Relaxed surfaces of Nb6Si5 (Ibam)

Miller indices refer to the conventional cell with roughly a = 7.9 Å, b = 16.8 Å, c = 5.2 Å. A slab's termination, or an adsorbate's site, needn't be the most stable one. Unless it was free, the lattice is the bulk crystal's, which may come from another functional.

A (170) slab (60 Nb and 50 Si atoms), relaxed in r2SCAN:
110
Lattice="5.1948 0 0 2.5974 28.9887 0 0 0 25.355" pbc="T T F"
Si 5.195 11.427 7.445
Si 5.195 15.946 7.588
Nb 5.195 24.498 7.555
Si 2.597 25.503 7.6
Nb 5.195 3.4 7.724
Si 2.597 4.901 7.932
Nb 3.879 18.335 7.912
Nb 6.511 18.335 7.912
Si 2.597 20.674 7.913
Si 5.195 6.137 8.068
Si 5.195 27.067 8.079
Nb 5.195 8.858 8.228
Nb 5.195 21.246 8.155
Si 1.25 1.184 8.336
Si 3.945 1.184 8.336
Nb 1.291 13.656 8.415
Nb 3.903 13.656 8.415
Nb 2.597 27.964 8.54
Nb 2.597 10.499 8.596
Si 2.597 16.089 8.6
Nb 2.597 23.148 8.591
Nb 2.597 7.431 8.747
Nb 2.597 2.962 9.598
Si 5.195 23.329 9.767
Si 5.195 19.023 9.894
Si 5.195 4.207 9.96
Nb 5.195 11.152 10.022
Nb 3.894 25.685 10.031
Nb 6.495 25.685 10.031
Nb 5.195 16.34 10.224
Nb 5.195 28.681 10.207
Si 2.597 5.493 10.315
Si 2.597 12.452 10.287
Si 1.319 8.92 10.509
Si 3.876 8.92 10.509
Si 5.195 13.721 10.613
Nb 5.195 6.692 10.682
Nb 2.597 18.043 10.691
Nb 3.893 21.197 10.71
Nb 6.496 21.197 10.71
Nb 5.195 1.553 10.751
Nb 2.597 14.974 11.006
Si 2.597 23.644 11.146
Si 2.597 27.806 11.097
Si 2.597 1.846 11.943
Nb 2.597 10.619 11.981
Si 5.195 26.694 12.114
Nb 1.305 4.221 12.213
Nb 3.89 4.221 12.213
Nb 2.597 7.281 12.358
Si 5.195 11.832 12.385
Nb 5.195 18.737 12.352
Nb 5.195 23.896 12.415
Si 2.597 19.952 12.635
Si 2.597 13.13 12.72
Si 3.88 16.541 12.678
Si 6.51 16.541 12.678
Nb 5.195 9.186 12.94
Nb 5.195 14.345 13.003
Si 5.195 21.25 12.97
Nb 2.597 25.801 12.997
Nb 3.89 28.861 13.142
Nb 6.499 28.861 13.142
Si 5.195 6.388 13.241
Si 5.195 2.247 13.412
Nb 2.597 22.463 13.374
Si 2.597 9.438 14.209
Si 2.597 5.276 14.258
Nb 2.597 18.108 14.349
Nb 2.597 2.54 14.604
Nb 1.302 11.885 14.646
Nb 3.893 11.885 14.646
Nb 2.597 15.039 14.664
Si 5.195 19.361 14.742
Nb 5.195 26.39 14.674
Si 3.876 24.161 14.846
Si 6.514 24.161 14.846
Si 2.597 27.589 15.04
Nb 5.195 4.4 15.148
Nb 5.195 16.742 15.131
Si 2.597 20.63 15.068
Nb 1.3 7.397 15.324
Nb 3.894 7.397 15.324
Nb 5.195 21.93 15.333
Si 5.195 28.875 15.395
Si 5.195 14.059 15.461
Si 5.195 9.753 15.588
Nb 5.195 1.131 15.757
Nb 2.597 25.651 16.608
Nb 2.597 5.118 16.815
Nb 2.597 9.933 16.764
Si 2.597 16.992 16.755
Nb 2.597 22.583 16.759
Nb 3.903 19.426 16.94
Nb 6.486 19.426 16.94
Si 1.348 2.909 17.019
Si 3.847 2.909 17.019
Nb 5.195 24.224 17.127
Nb 5.195 11.836 17.2
Si 5.195 6.015 17.276
Si 5.195 26.945 17.287
Si 2.597 12.408 17.442
Nb 3.879 14.747 17.443
Nb 6.511 14.747 17.443
Si 2.597 28.18 17.423
Nb 2.597 0.693 17.631
Si 2.597 7.579 17.755
Nb 5.195 8.584 17.8
Si 5.195 17.136 17.767
Si 5.195 21.655 17.91

A (110) slab (48 Nb and 40 Si atoms), relaxed in r2SCAN:
88
Lattice="9.6381 0 0 -2.7999 10.0052 0 0 0 29.4426" pbc="T T F"
Si -1.285 8.754 7.399
Si 0.998 8.32 7.636
Si 0.693 0.752 8.31
Si 5.504 1.689 8.387
Si 4.314 6.608 8.396
Si -0.452 5.182 8.497
Nb 3.191 0.679 8.801
Nb 1.859 6.085 8.861
Nb 6.126 8.49 8.939
Nb 7.372 3.434 9.002
Nb 6.751 5.967 9.017
Nb 7.932 0.951 9.052
Nb 4.287 3.964 9.446
Nb 2.815 8.931 9.444
Nb 0.789 3.036 9.566
Nb -0.513 7.737 9.726
Si 2.849 2.144 10.977
Nb 5.731 1.637 11.067
Si 6.358 4.494 11.106
Si 2.191 4.669 11.052
Nb 4.363 6.621 11.07
Si 4.97 9.424 11.096
Si 0.731 9.642 11.115
Nb 0.762 0.242 11.235
Si 8.484 2.41 11.195
Si 1.537 7.143 11.173
Si 7.042 7.427 11.217
Nb -0.585 5.198 11.297
Nb 4.267 3.865 12.474
Nb 2.882 8.939 12.507
Nb 0.897 2.905 12.927
Nb -0.538 7.95 12.976
Nb 8.03 0.905 13.342
Nb 3.154 0.932 13.35
Nb 7.329 3.396 13.364
Nb 1.785 5.836 13.38
Nb 6.624 5.903 13.37
Nb 5.933 8.405 13.381
Si 5.54 1.558 13.696
Si 4.141 6.546 13.691
Si 0.809 0.227 14.109
Si -0.597 5.247 14.108
Si 2.979 3.524 14.562
Si 1.592 8.526 14.574
Si 5.39 4.216 14.868
Si 4.002 9.218 14.88
Si -0.665 2.51 15.334
Si -2.059 7.496 15.334
Si 4.242 1.179 15.747
Si 2.841 6.197 15.752
Nb 1.751 1.833 16.1
Nb 6.628 1.806 16.092
Nb 1.048 4.337 16.062
Nb 0.357 6.84 16.072
Nb 5.197 6.906 16.062
Nb -0.348 9.346 16.078
Nb 7.52 4.792 16.467
Nb 6.084 9.838 16.515
Nb 4.1 3.803 16.936
Nb 2.715 8.878 16.968
Nb -2.072 7.544 18.146
Si 1.297 0.327 18.248
Nb -0.619 2.496 18.208
Si -0.06 5.315 18.226
Si 6.25 3.101 18.327
Si 2.012 3.319 18.346
Si 5.445 5.599 18.27
Si 0.623 8.249 18.337
Nb 4.05 1.101 18.376
Nb 2.618 6.122 18.373
Si 4.791 8.073 18.39
Si 6.932 0.593 18.465
Nb 7.494 5.006 19.716
Nb 6.192 9.707 19.876
Nb 4.167 3.812 19.999
Nb 2.695 8.779 19.996
Nb 1.85 1.786 20.391
Nb 0.231 6.775 20.425
Nb -0.39 9.309 20.441
Nb 0.856 4.253 20.503
Nb 6.59 2.058 20.642
Nb 5.122 6.657 20.582
Si 7.433 7.561 20.945
Si 2.668 6.135 21.046
Si 4.277 1.048 21.056
Si -0.549 1.985 21.133
Si 5.983 4.422 21.807
Si 8.267 3.988 22.044
